Relaxed surfaces of InTl3K4Al4Na4F24 (P-43m)

Miller indices refer to the conventional cell with roughly a = 8.2 Å. A slab's termination, or an adsorbate's site, needn't be the most stable one. Unless it was free, the lattice is the bulk crystal's, which may come from another functional.

A (110) slab (8 Al, 48 F, 2 In, 8 K, 8 Na and 6 Tl atoms), relaxed in r2SCAN+rVV10 with the first 32 atoms held:
80
Lattice="8.1487 0 0 0 11.5241 0 0 0 26.7745" pbc="T T F"
Tl 0 0 11.948
K 4.074 0 11.948
Na 2.037 2.881 11.948
F 4.296 2.882 11.948
Al 6.113 2.883 11.948
F 7.929 2.884 11.948
In 0 5.762 11.948
K 4.074 5.762 11.948
Na 2.037 8.643 11.948
F 4.296 8.642 11.948
Al 6.113 8.641 11.948
F 7.929 8.64 11.948
F 6.113 1.598 13.232
F 6.114 4.168 13.232
F 6.114 7.356 13.232
F 6.113 9.926 13.232
F 2.036 1.285 13.546
F 2.035 4.478 13.542
F 2.035 7.046 13.542
F 2.036 10.239 13.546
F 0.219 0 14.832
Al 2.036 0 14.831
F 3.853 0 14.83
Na 6.111 0 14.829
K 0 2.881 14.829
Tl 4.074 2.881 14.829
F 0.219 5.762 14.826
Al 2.036 5.762 14.827
F 3.853 5.762 14.827
Na 6.111 5.762 14.829
K 0 8.643 14.829
Tl 4.074 8.643 14.829
F 1.983 1.342 7.887
F 1.976 4.421 7.898
F 1.976 7.103 7.898
F 1.983 10.182 7.887
Tl 3.814 2.881 8.706
Tl 3.814 8.643 8.706
Al 2.015 0 9.048
F 0.169 0 9.123
F 3.858 0 9.084
F 0.163 5.762 9.142
Al 2.01 5.762 9.059
F 3.852 5.762 9.092
Na 6.066 0 9.215
K 0.177 2.879 9.182
Na 6.061 5.762 9.215
K 0.177 8.645 9.182
F 2.065 1.286 10.377
F 2.059 4.477 10.388
F 2.059 7.047 10.388
F 2.065 10.238 10.377
F 6.123 1.614 10.646
F 6.124 4.152 10.648
F 6.124 7.373 10.648
F 6.123 9.91 10.646
F 2.066 1.275 16.117
F 2.045 4.493 16.137
F 2.045 7.031 16.137
F 2.066 10.249 16.117
F 6.102 1.605 16.393
F 6.119 4.18 16.419
F 6.119 7.344 16.419
F 6.102 9.92 16.393
K 4.182 0 17.545
Na 1.971 2.848 17.569
K 4.243 5.762 17.612
Na 1.971 8.676 17.569
F 4.243 2.846 17.694
Al 6.083 2.865 17.716
F 7.913 2.861 17.686
F 4.243 8.678 17.694
Al 6.083 8.659 17.716
F 7.913 8.663 17.686
Tl 7.869 5.762 18.049
In 7.802 0 18.486
F 6.093 1.468 18.877
F 6.057 4.173 18.913
F 6.057 7.351 18.913
F 6.093 10.056 18.877

A (310) slab (16 Al, 96 F, 4 In, 16 K, 16 Na and 12 Tl atoms), relaxed in r2SCAN+rVV10 with the first 72 atoms held:
160
Lattice="8.1487 0 0 0 25.7686 0 0 0 25.7309" pbc="T T F"
F 0.219 3.864 10.936
Al 2.036 3.865 10.935
F 3.853 3.865 10.935
Na 6.111 3.865 10.933
In 0 10.307 10.934
K 4.074 10.307 10.934
Na 6.111 16.749 10.934
F 0.219 16.751 10.931
Al 2.036 16.75 10.932
F 3.853 16.75 10.932
Tl 0 23.192 10.934
K 4.074 23.192 10.934
F 6.114 8.307 11.369
F 6.113 21.188 11.368
F 2.035 2.141 11.51
F 2.036 15.027 11.507
F 6.114 1.725 11.649
F 6.113 14.607 11.647
F 2.035 8.446 11.785
F 2.036 21.328 11.788
Na 2.037 0 12.222
F 4.296 0.001 12.223
Al 6.113 0.002 12.223
F 7.929 0.003 12.223
K 0 6.442 12.222
Tl 4.074 6.442 12.222
Na 2.037 12.885 12.222
F 4.296 12.883 12.221
Al 6.113 12.883 12.221
F 7.929 12.882 12.221
K 0 19.326 12.222
Tl 4.074 19.326 12.222
F 2.035 4.438 12.659
F 2.036 17.325 12.656
F 6.114 11.159 12.795
F 6.113 24.046 12.797
F 2.035 10.743 12.934
F 2.036 23.626 12.937
F 6.114 4.577 13.075
F 6.113 17.465 13.076
In 0 2.577 13.51
K 4.074 2.577 13.51
F 0.219 9.02 13.508
Al 2.036 9.02 13.509
F 3.853 9.02 13.509
Na 6.111 9.019 13.511
Tl 0 15.461 13.51
K 4.074 15.461 13.51
F 0.219 21.902 13.513
Al 2.036 21.903 13.512
F 3.853 21.903 13.512
Na 6.111 21.903 13.51
F 6.114 0.577 13.946
F 6.113 13.458 13.945
F 2.036 7.296 14.084
F 2.035 20.179 14.087
F 6.113 6.876 14.224
F 6.114 19.763 14.226
F 2.035 0.715 14.362
F 2.036 13.598 14.365
Na 2.037 5.154 14.799
F 4.296 5.152 14.798
Al 6.113 5.152 14.798
F 7.929 5.151 14.798
K 0 11.596 14.799
Tl 4.074 11.596 14.799
Na 2.037 18.038 14.799
F 4.296 18.039 14.8
Al 6.113 18.04 14.8
F 7.929 18.041 14.8
K 0 24.48 14.799
Tl 4.074 24.48 14.799
F 2.09 0.325 7.715
F 2.096 13.237 7.738
F 6.067 6.915 8.026
F 6.078 19.736 8.036
In 7.783 18.051 8.263
Tl 7.917 5.076 8.357
Na 6.133 11.369 8.386
F 3.851 11.592 8.363
F 0.277 11.703 8.382
Na 6.13 24.237 8.387
F 3.851 24.467 8.387
F 0.268 24.574 8.389
Al 2.068 11.701 8.535
Al 2.064 24.577 8.54
K 4.181 5.125 8.582
K 4.077 18.025 8.562
F 6.24 16.452 8.735
F 6.179 3.342 8.796
F 2.038 9.966 8.792
F 2.032 22.842 8.804
F 6.079 9.377 9.097
F 6.054 22.233 9.068
F 2.067 3.283 9.226
F 2.09 16.142 9.235
Tl 4.107 1.436 9.459
Tl 4.055 14.317 9.461
K 0.056 1.395 9.623
Al 6.103 7.688 9.636
Na 2.009 7.851 9.634
K 0.076 14.315 9.598
Al 6.096 20.562 9.647
Na 1.993 20.711 9.626
F 4.267 7.632 9.699
F 7.932 7.637 9.688
F 4.267 20.493 9.69
F 7.92 20.527 9.678
F 2.118 12.261 10.187
F 2.093 25.133 10.192
F 2.029 5.591 10.321
F 6.151 5.969 10.33
F 2.045 18.476 10.339
F 6.17 18.852 10.335
F 6.115 12.316 10.474
F 6.113 25.208 10.473
F 2.036 9.58 15.258
F 2.051 22.489 15.257
F 2.073 3.05 15.401
F 6.102 3.426 15.414
F 2.08 15.923 15.4
F 6.11 16.331 15.438
F 6.169 9.65 15.544
F 6.209 22.59 15.522
F 0.181 1.401 16.012
F 0.195 14.269 16.044
F 3.864 14.257 16.038
Na 6.076 1.176 16.088
Al 2.016 1.329 16.095
F 3.845 1.376 16.056
K 4.131 7.62 16.108
Na 6.089 14.053 16.1
Al 2.032 14.21 16.094
K 3.992 20.471 16.097
Tl 0.033 7.582 16.269
In 7.955 20.409 16.395
F 6.143 5.734 16.507
F 6.169 18.67 16.507
F 2.004 12.523 16.636
F 1.969 25.407 16.639
F 2.11 5.679 16.935
F 6.102 11.938 16.944
F 6.09 24.821 16.868
F 2.192 18.441 16.97
K 0.105 3.9 17.149
Al 6.137 10.202 17.197
K 0.148 16.758 17.152
Al 6.109 23.086 17.19
F 4.34 10.201 17.343
Na 2.053 10.533 17.346
Tl 3.838 3.934 17.37
F 7.923 10.315 17.351
Tl 3.884 16.764 17.417
F 4.353 23.104 17.449
Na 2 23.402 17.355
F 7.838 23.207 17.553
F 1.973 2.102 17.705
F 2.01 14.976 17.71
F 6.12 21.424 17.787
F 6.165 8.688 18.026

A (111) slab (12 Al, 72 F, 3 In, 12 K, 12 Na and 9 Tl atoms), relaxed in r2SCAN+rVV10 with the first 44 atoms held:
120
Lattice="11.5241 0 0 5.762 9.9801 0 0 0 29.6744" pbc="T T F"
Na 2.881 1.663 12.485
Na 8.643 1.663 12.485
Na 5.762 6.653 12.485
Na 11.524 6.653 12.485
K 5.762 3.327 13.661
K 11.524 3.327 13.661
K 8.643 8.317 13.661
K 14.405 8.317 13.661
F 1.284 0.741 13.785
F 4.477 0.74 13.789
F 7.047 0.74 13.789
F 10.24 0.741 13.785
F 2.88 3.508 13.789
F 8.644 3.508 13.789
F 4.164 5.733 13.789
F 7.36 5.733 13.789
F 9.93 5.733 13.79
F 13.118 5.733 13.79
F 5.762 8.497 13.785
F 11.524 8.494 13.79
Al 0 0 14.835
Al 8.645 4.991 14.838
Al 14.403 4.991 14.838
Al 11.524 9.978 14.838
F 5.762 1.482 15.887
F 11.524 1.483 15.884
F 4.164 4.249 15.887
F 7.36 4.249 15.887
F 9.93 4.25 15.887
F 13.118 4.25 15.887
F 8.646 6.474 15.887
F 14.402 6.474 15.887
F 7.047 9.238 15.884
F 10.24 9.236 15.887
F 12.808 9.236 15.887
F 16.002 9.238 15.884
Tl 2.881 1.663 16.013
Tl 8.643 1.663 16.013
Tl 5.762 6.653 16.013
In 11.524 6.653 16.013
Na 5.762 3.327 17.189
Na 11.524 3.326 17.19
Na 8.643 8.317 17.19
Na 14.405 8.317 17.19
Na 2.888 4.986 8.026
Na 5.771 9.975 8.062
F 11.546 1.876 8.943
F 15.672 9.024 8.943
F 4.474 4.07 9.042
F 12.795 4.084 8.975
F 14.384 6.837 8.975
F 7.376 9.048 9.03
K 8.478 1.759 9.118
F 5.744 1.852 9.136
F 7.03 4.08 9.136
F 10.23 4.068 9.1
K 11.365 6.745 9.13
F 13.116 9.067 9.1
K 3.081 1.539 9.194
K 5.97 6.542 9.194
F 8.637 6.833 9.15
F 9.925 9.064 9.15
Al 11.532 3.323 10.04
Al 14.412 8.312 10.04
Al 5.757 3.33 10.127
Al 8.642 8.317 10.133
F 10.298 2.518 11.14
F 12.851 2.561 11.059
F 15.732 7.55 11.059
F 14.492 9.783 11.14
F 4.445 2.625 11.19
F 7.021 2.6 11.233
F 5.711 4.819 11.19
F 11.577 4.781 11.156
Tl 8.678 4.968 11.171
F 13.172 7.544 11.156
F 7.323 7.619 11.194
F 9.9 7.591 11.248
F 8.587 9.809 11.194
Tl 11.561 9.961 11.171
In 11.505 0.011 11.409
Tl 14.391 4.998 11.363
K 5.807 0.008 18.326
K 8.659 4.947 18.326
K 14.285 5.059 18.434
K 11.484 0.023 18.469
F 8.671 0.141 18.498
F 2.882 0.177 18.5
F 4.225 2.408 18.532
F 7.396 2.383 18.473
F 9.975 2.4 18.498
F 1.627 2.476 18.502
F 5.79 5.117 18.532
F 11.442 5.191 18.521
F 4.432 7.333 18.502
F 7.049 7.396 18.5
F 12.75 7.456 18.521
F 10.165 7.438 18.587
Al 2.9 1.678 19.537
Al 5.759 6.63 19.537
Al 8.662 1.653 19.558
Al 11.481 6.679 19.617
F 9.951 0.908 20.543
F 1.598 0.976 20.529
F 2.98 3.2 20.541
F 4.481 5.799 20.541
F 12.783 5.927 20.549
F 5.716 8.108 20.529
F 4.163 0.909 20.579
F 7.373 0.882 20.553
F 8.684 3.154 20.553
F 7.057 5.92 20.579
F 10.176 5.93 20.639
F 11.476 8.182 20.639
Tl 11.611 3.211 20.747
Tl 14.548 8.3 20.747
Tl 8.427 8.442 20.688
In 5.233 3.632 20.928
Na 5.787 0.074 21.651
Na 8.592 4.931 21.651

A (100) slab (8 Al, 48 F, 2 In, 8 K, 8 Na and 6 Tl atoms), relaxed in r2SCAN+rVV10 with the first 40 atoms held:
80
Lattice="8.1487 0 0 0 8.1487 0 0 0 30.0416" pbc="T T F"
F 2.036 2.036 11.852
F 6.113 6.113 11.852
K 0 0 12.074
Tl 4.074 0 12.074
Tl 0 4.074 12.074
K 4.074 4.074 12.074
F 6.113 2.036 12.295
F 2.036 6.113 12.295
F 6.114 0.219 14.113
Na 2.037 2.037 14.111
F 4.296 2.036 14.112
Al 6.113 2.036 14.112
F 7.929 2.035 14.113
F 6.113 3.853 14.112
F 2.036 4.296 14.112
F 0.219 6.114 14.113
Al 2.036 6.113 14.112
F 3.853 6.113 14.112
Na 6.111 6.111 14.111
F 2.035 7.929 14.113
F 6.114 2.035 15.929
F 2.035 6.114 15.929
In 0 0 16.148
K 4.074 0 16.148
K 0 4.074 16.148
Tl 4.074 4.074 16.148
F 2.035 2.035 16.367
F 6.114 6.114 16.367
F 2.035 0.219 18.183
F 0.219 2.035 18.183
Al 2.036 2.036 18.184
F 3.853 2.036 18.184
Na 6.111 2.037 18.185
F 2.036 3.853 18.184
F 6.113 4.296 18.184
Na 2.037 6.111 18.185
F 4.296 6.113 18.184
Al 6.113 6.113 18.184
F 7.929 6.114 18.183
F 6.114 7.929 18.183
F 6.136 2.012 7.853
F 2.012 6.136 7.853
In 0 0 7.982
Tl 4.074 4.074 7.967
K 4.074 0 8.111
K 0 4.074 8.111
F 2.038 2.038 8.225
F 6.111 6.111 8.225
F 2.01 0.22 10.028
F 0.22 2.01 10.028
Al 2.035 2.035 10.03
Na 6.11 2.039 10.019
F 3.851 2.05 10.037
F 2.05 3.851 10.037
F 6.098 4.298 10.037
Na 2.039 6.11 10.019
F 4.298 6.098 10.037
Al 6.113 6.113 10.03
F 7.929 6.138 10.028
F 6.138 7.929 10.028
F 2.036 2.036 20.02
F 6.113 6.113 20.02
K 0 0 20.267
Tl 4.074 0 20.273
F 6.111 2.038 20.34
Tl 0 4.074 20.273
K 4.074 4.074 20.269
F 2.038 6.111 20.34
Al 6.111 2.037 22.091
Al 2.037 6.111 22.091
F 6.122 0.284 22.316
F 4.358 2.048 22.315
F 7.865 2.026 22.316
F 6.1 3.791 22.315
F 2.048 4.358 22.315
F 0.284 6.122 22.316
F 3.791 6.1 22.315
F 2.026 7.865 22.316
Na 2.037 2.037 22.383
Na 6.112 6.112 22.383

A (210) slab (12 Al, 72 F, 3 In, 12 K, 12 Na and 9 Tl atoms), relaxed in r2SCAN+rVV10 with the first 48 atoms held:
120
Lattice="8.1487 0 0 0 18.2212 0 0 0 27.1085" pbc="T T F"
F 6.114 5.563 11.424
F 2.036 14.675 11.426
F 2.036 8.397 12.038
F 6.113 17.509 12.04
In 0 3.644 12.138
K 4.074 3.644 12.138
K 0 12.755 12.138
Tl 4.074 12.755 12.138
F 6.113 8.001 12.236
F 2.036 17.112 12.238
F 6.114 1.726 12.852
F 2.036 10.835 12.851
Na 2.037 6.378 13.049
F 4.296 6.376 13.049
Al 6.113 6.376 13.049
F 7.929 6.375 13.048
Na 6.111 15.488 13.049
F 0.219 15.487 13.052
Al 2.036 15.487 13.051
F 3.853 15.488 13.051
F 2.035 1.922 13.245
F 6.113 11.033 13.247
F 6.114 4.751 13.86
F 2.035 13.863 13.864
K 0 0 13.96
Tl 4.074 0 13.96
Tl 0 9.111 13.96
K 4.074 9.111 13.96
F 2.035 4.358 14.057
F 6.114 13.471 14.06
F 6.113 7.189 14.674
F 2.035 16.299 14.676
F 0.219 2.734 14.869
Al 2.036 2.734 14.87
F 3.853 2.734 14.87
Na 6.111 2.733 14.872
Na 2.037 11.844 14.871
F 4.296 11.845 14.872
Al 6.113 11.845 14.872
F 7.929 11.846 14.872
F 2.036 7.387 15.07
F 6.114 16.495 15.068
F 2.036 1.109 15.683
F 6.113 10.22 15.684
K 0 5.466 15.782
Tl 4.074 5.466 15.782
In 0 14.577 15.782
K 4.074 14.577 15.782
F 1.982 3.509 7.938
F 6.098 12.583 7.953
In 7.827 10.926 8.402
Tl 3.866 1.706 8.492
F 6.078 15.225 8.648
K 0.172 1.751 8.749
F 2.028 6.121 8.673
K 4.149 10.898 8.73
F 6.315 9.456 9.086
F 2.186 0.111 9.194
Al 2.026 4.516 9.405
F 4.247 13.594 9.437
Al 6.093 13.643 9.412
F 0.176 4.509 9.476
F 3.876 4.459 9.458
Na 6.087 4.509 9.53
Na 1.997 13.604 9.515
F 7.938 13.612 9.474
F 6.181 0.094 9.618
F 2.137 9.188 9.63
Tl 3.92 7.278 10.127
Tl 8.03 16.406 10.12
K 0.135 7.357 10.267
K 4.171 16.452 10.279
F 6.164 2.519 10.378
F 2.053 2.925 10.357
F 2.103 11.637 10.403
F 6.153 12.051 10.355
F 6.105 14.5 11.047
F 2.073 5.373 11.052
F 4.322 0.947 11.165
Al 6.134 0.911 11.229
Al 2.059 10.024 11.225
F 0.251 10.05 11.154
Na 2.063 0.871 11.284
F 7.951 0.893 11.272
F 3.884 10.002 11.278
Na 6.143 9.994 11.269
F 6.16 0.741 15.844
F 2.083 9.853 15.841
F 2.055 3.537 16.523
F 6.136 12.653 16.523
F 0.192 8.287 16.638
F 7.938 17.344 16.646
F 4.271 17.392 16.638
Na 6.101 8.086 16.69
Al 2.021 8.212 16.7
F 3.86 8.237 16.651
Na 2.029 17.191 16.692
Al 6.1 17.318 16.699
F 6.214 3.646 16.796
F 2.155 12.745 16.805
F 1.981 6.602 17.445
F 6.068 15.704 17.436
K 4.229 1.796 17.499
K 0.154 10.911 17.499
F 6.126 6.106 17.801
F 2.06 15.217 17.807
Tl 8.005 1.611 17.875
Tl 3.93 10.722 17.881
F 6.099 0.016 18.229
F 2.02 9.134 18.229
Al 6.151 4.438 18.354
Al 2.084 13.548 18.357
F 4.368 4.477 18.527
Na 2.039 4.751 18.461
F 0.298 13.586 18.52
Na 6.118 13.858 18.465
F 7.91 4.579 18.581
F 3.843 13.69 18.583
F 6.154 2.975 19.297
F 2.085 12.094 19.313

A (100) slab (8 Al, 48 F, 2 In, 8 K, 8 Na and 6 Tl atoms), relaxed in r2SCAN+rVV10 with the first 40 atoms held:
80
Lattice="8.1487 0 0 0 8.1487 0 0 0 30.042" pbc="T T F"
F 6.114 2.035 11.857
F 2.035 6.114 11.857
In 0 0 12.076
K 4.074 0 12.076
K 0 4.074 12.076
Tl 4.074 4.074 12.076
F 2.035 2.035 12.295
F 6.114 6.114 12.295
F 2.035 0.219 14.111
F 0.219 2.035 14.111
Al 2.036 2.036 14.112
F 3.853 2.036 14.112
Na 6.111 2.037 14.113
F 2.036 3.853 14.112
F 6.113 4.296 14.112
Na 2.037 6.111 14.113
F 4.296 6.113 14.112
Al 6.113 6.113 14.112
F 7.929 6.114 14.111
F 6.114 7.929 14.111
F 2.036 2.036 15.929
F 6.113 6.113 15.929
K 0 0 16.15
Tl 4.074 0 16.15
Tl 0 4.074 16.15
K 4.074 4.074 16.15
F 6.113 2.036 16.372
F 2.036 6.113 16.372
F 6.114 0.219 18.189
Na 2.037 2.037 18.187
F 4.296 2.036 18.188
Al 6.113 2.036 18.189
F 7.929 2.035 18.189
F 6.113 3.853 18.188
F 2.036 4.296 18.188
F 0.219 6.114 18.189
Al 2.036 6.113 18.189
F 3.853 6.113 18.188
Na 6.111 6.111 18.187
F 2.035 7.929 18.189
F 2.039 2.039 7.838
F 6.11 6.11 7.838
Tl 4.074 0 7.964
Tl 0 4.074 7.964
K 0 0 8.13
K 4.074 4.074 8.131
F 6.113 2.036 8.227
F 2.036 6.113 8.227
F 6.096 0.221 10.038
Na 2.037 2.037 10.016
F 4.297 2.02 10.038
Al 6.113 2.036 10.035
F 7.928 2.052 10.038
F 6.129 3.851 10.038
F 2.02 4.297 10.038
F 0.221 6.096 10.038
Al 2.036 6.113 10.035
F 3.851 6.129 10.038
Na 6.111 6.111 10.016
F 2.052 7.928 10.038
F 6.112 2.036 20.024
F 2.036 6.112 20.024
In 0 0 20.293
K 4.074 0 20.265
F 2.039 2.039 20.34
K 0 4.074 20.265
Tl 4.074 4.074 20.275
F 6.11 6.11 20.34
Al 2.035 2.035 22.089
Al 6.114 6.114 22.089
F 2.042 0.281 22.31
F 0.281 2.042 22.31
F 3.787 2.022 22.32
F 2.022 3.787 22.32
F 6.127 4.362 22.32
F 4.362 6.127 22.32
F 7.868 6.106 22.31
F 6.106 7.868 22.31
Na 6.109 2.04 22.384
Na 2.04 6.109 22.384

A (310) slab (16 Al, 96 F, 4 In, 16 K, 16 Na and 12 Tl atoms), relaxed in r2SCAN+rVV10 with the first 74 atoms held:
160
Lattice="8.1487 0 0 0 25.7686 0 0 0 28.1665" pbc="T T F"
Na 2.037 0 12.081
F 4.296 0.001 12.081
Al 6.113 0.002 12.082
F 7.929 0.003 12.082
K 0 6.442 12.081
Tl 4.074 6.442 12.081
Na 2.037 12.885 12.081
F 4.296 12.883 12.08
Al 6.113 12.883 12.08
F 7.929 12.882 12.08
K 0 19.326 12.081
Tl 4.074 19.326 12.081
F 2.035 4.438 12.518
F 2.036 17.325 12.515
F 6.114 11.159 12.654
F 6.113 24.046 12.656
F 2.035 10.743 12.792
F 2.036 23.626 12.796
F 6.114 4.577 12.934
F 6.113 17.465 12.935
In 0 2.577 13.369
K 4.074 2.577 13.369
F 0.219 9.02 13.367
Al 2.036 9.02 13.368
F 3.853 9.02 13.368
Na 6.111 9.019 13.369
Tl 0 15.461 13.369
K 4.074 15.461 13.369
F 0.219 21.902 13.372
Al 2.036 21.903 13.371
F 3.853 21.903 13.37
Na 6.111 21.903 13.369
F 6.114 0.577 13.805
F 6.113 13.458 13.804
F 2.036 7.296 13.942
F 2.035 20.179 13.946
F 6.113 6.876 14.083
F 6.114 19.763 14.085
F 2.035 0.715 14.221
F 2.036 13.598 14.224
Na 2.037 5.154 14.658
F 4.296 5.152 14.657
Al 6.113 5.152 14.657
F 7.929 5.151 14.656
K 0 11.596 14.658
Tl 4.074 11.596 14.658
Na 2.037 18.038 14.658
F 4.296 18.039 14.658
Al 6.113 18.04 14.658
F 7.929 18.041 14.659
K 0 24.48 14.658
Tl 4.074 24.48 14.658
F 2.036 9.594 15.091
F 2.035 22.476 15.094
F 6.114 3.429 15.231
F 6.113 16.316 15.233
F 2.035 3.012 15.369
F 2.036 15.896 15.373
F 6.113 9.734 15.512
F 6.114 22.615 15.511
F 0.219 1.29 15.944
Al 2.036 1.289 15.945
F 3.853 1.289 15.945
Na 6.111 1.288 15.946
Tl 0 7.731 15.946
K 4.074 7.731 15.946
F 0.219 14.171 15.949
Al 2.036 14.172 15.948
F 3.853 14.172 15.947
Na 6.111 14.173 15.946
In 0 20.615 15.946
K 4.074 20.615 15.946
F 6.113 5.727 16.38
F 6.114 18.615 16.382
F 6.106 19.698 7.928
In 7.883 18.061 8.069
K 4.156 17.92 8.45
F 6.371 16.561 8.58
F 6.102 22.236 8.944
F 2.126 16.066 9.113
Tl 4.006 14.05 9.457
F 4.259 20.544 9.528
Al 6.105 20.563 9.509
Na 1.995 20.516 9.622
F 7.941 20.51 9.556
K 0.118 14.136 9.667
F 2.094 5.278 9.92
F 2.294 12.454 9.927
F 2.1 18.422 10.18
F 6.132 18.894 10.267
F 6.096 12.257 10.378
Tl 7.891 23.363 10.439
F 6.095 25.09 10.414
Na 6.11 3.624 10.747
F 0.26 16.734 10.75
F 0.222 3.914 10.809
In 7.867 10.072 10.769
Al 2.068 16.715 10.794
F 3.895 16.707 10.837
Na 6.158 16.725 10.815
F 3.854 3.797 10.872
Al 2.039 3.857 10.869
K 3.911 10.437 10.875
K 4.267 23.162 10.85
F 2.002 2.13 11.068
F 6.131 21.248 11.232
F 6.339 8.483 11.253
F 2.082 15.012 11.418
F 6.107 14.587 11.467
F 6.107 1.724 11.611
F 2.05 21.353 11.635
F 2.037 8.424 11.669
F 2.023 12.438 16.444
F 2.028 25.357 16.554
F 2.04 5.801 16.7
F 6.119 24.932 16.686
F 6.126 12.012 16.805
F 2.073 18.773 16.786
K 8.139 3.891 17.212
Al 6.115 10.283 17.162
K 0.204 16.771 17.156
Na 2.066 23.228 17.16
Al 6.134 23.205 17.238
F 7.955 23.237 17.199
Tl 4.11 3.902 17.255
F 4.32 23.17 17.294
F 4.366 10.33 17.388
F 7.867 10.34 17.37
Na 2.039 10.415 17.365
F 2.026 14.866 17.615
Tl 3.827 16.544 17.563
F 2.037 1.885 17.694
F 2.056 21.099 17.832
F 6.111 8.661 17.891
F 6.157 21.495 17.858
F 6.171 1.972 17.97
F 2.033 8.166 17.999
Al 2.051 6.453 18.326
F 3.826 6.52 18.427
Na 6.069 19.38 18.389
F 0.281 6.442 18.483
F 0.176 19.399 18.462
Al 2.031 19.378 18.535
F 3.869 19.464 18.513
Na 6.125 6.528 18.629
K 4.147 25.691 18.551
Tl 0.058 25.655 18.698
F 2.024 17.685 19.031
F 6.188 23.784 18.953
F 6.09 4.279 19.347
F 2.088 4.976 19.264
F 2.122 23.757 19.323
Al 6.154 2.546 19.619
K 0.142 21.988 19.569
F 7.945 2.682 19.733
F 4.351 2.52 19.759
Na 2.068 2.885 19.761
Tl 3.826 22.021 19.811
F 1.968 20.164 20.135
F 6.205 1.058 20.484

A (210) slab (12 Al, 72 F, 3 In, 12 K, 12 Na and 9 Tl atoms), relaxed in r2SCAN+rVV10 with the first 48 atoms held:
120
Lattice="8.1487 0 0 0 18.2212 0 0 0 26.4927" pbc="T T F"
F 2.035 2.93 11.328
F 6.114 12.039 11.324
K 0 7.288 11.424
Tl 4.074 7.288 11.424
Tl 0 16.399 11.424
K 4.074 16.399 11.424
F 6.114 2.538 11.524
F 2.035 11.647 11.521
F 2.035 5.366 12.14
F 6.113 14.477 12.138
Na 2.037 0.911 12.335
F 4.296 0.912 12.336
Al 6.113 0.913 12.336
F 7.929 0.914 12.336
F 0.219 10.023 12.333
Al 2.036 10.022 12.334
F 3.853 10.022 12.334
Na 6.111 10.022 12.335
F 6.114 5.563 12.532
F 2.036 14.675 12.534
F 2.036 8.397 13.146
F 6.113 17.509 13.148
In 0 3.644 13.246
K 4.074 3.644 13.246
K 0 12.755 13.246
Tl 4.074 12.755 13.246
F 6.113 8.001 13.345
F 2.036 17.112 13.346
F 6.114 1.726 13.96
F 2.036 10.835 13.959
Na 2.037 6.378 14.157
F 4.296 6.376 14.157
Al 6.113 6.376 14.157
F 7.929 6.375 14.157
F 0.219 15.487 14.16
Al 2.036 15.487 14.159
F 3.853 15.488 14.159
Na 6.111 15.488 14.157
F 2.035 1.922 14.353
F 6.113 11.033 14.355
F 6.114 4.751 14.969
F 2.035 13.863 14.972
K 0 0 15.068
Tl 4.074 0 15.068
Tl 0 9.111 15.068
K 4.074 9.111 15.068
F 2.035 4.358 15.165
F 6.114 13.471 15.168
F 2.148 0.386 7.677
F 5.981 9.705 7.856
Tl 3.917 14.197 7.853
K 4.199 5.224 8.048
F 4.304 8.025 8.514
F 5.921 3.374 8.619
F 7.835 8.146 8.597
F 2.276 12.534 8.653
F 3.856 17.084 8.716
Na 1.906 8.128 8.783
Al 6.087 8.284 8.817
Na 6.157 17.194 8.782
F 0.257 17.431 8.761
Al 2.058 17.351 8.824
F 2.145 3.747 8.913
F 6.032 12.822 8.914
In 0.132 11.448 9.105
F 1.96 15.616 9.145
F 6.091 6.574 9.318
K 0.032 2.08 9.422
Tl 4.138 1.92 9.491
F 2.124 6.183 9.705
K 4.164 10.949 9.668
F 6.092 15.269 9.724
F 6.041 8.994 10.403
F 2.132 18.034 10.423
F 0.253 4.581 10.51
Al 2.048 4.557 10.511
Na 6.193 4.562 10.472
F 7.929 13.56 10.496
Na 2.006 13.703 10.525
F 4.267 13.716 10.498
Al 6.108 13.658 10.511
F 3.89 4.54 10.593
F 6.116 0.089 10.701
F 2.061 9.209 10.696
F 6.129 7.188 15.8
F 2.049 16.294 15.79
F 7.98 11.885 15.9
F 0.19 2.672 15.979
Al 2.033 2.727 15.981
Na 6.063 2.719 16.01
F 3.843 2.802 15.952
Na 2.135 11.816 16.006
F 4.339 11.822 16.002
Al 6.134 11.854 15.984
F 1.981 7.402 16.095
F 6.189 16.548 16.12
F 2.021 1.116 16.761
K 0.101 5.418 16.805
F 6.226 10.23 16.798
In 0.147 14.407 17.043
K 4.144 14.414 16.975
F 2.048 9.834 17.234
Tl 4.157 5.11 17.27
F 5.944 0.816 17.359
F 1.94 3.572 17.569
F 6.253 12.667 17.58
Al 2.048 8.117 17.676
Na 6.041 8.274 17.7
F 4.3 17.128 17.684
Al 6.112 17.318 17.69
Na 2.043 17.421 17.715
F 7.909 17.622 17.704
F 3.819 8.222 17.806
F 1.759 13.028 17.817
F 6.444 3.914 17.867
F 0.258 8.347 17.969
K 0.096 11.13 18.461
Tl 7.988 2.205 18.656
F 1.993 6.729 18.678
F 6.22 16.294 19.032
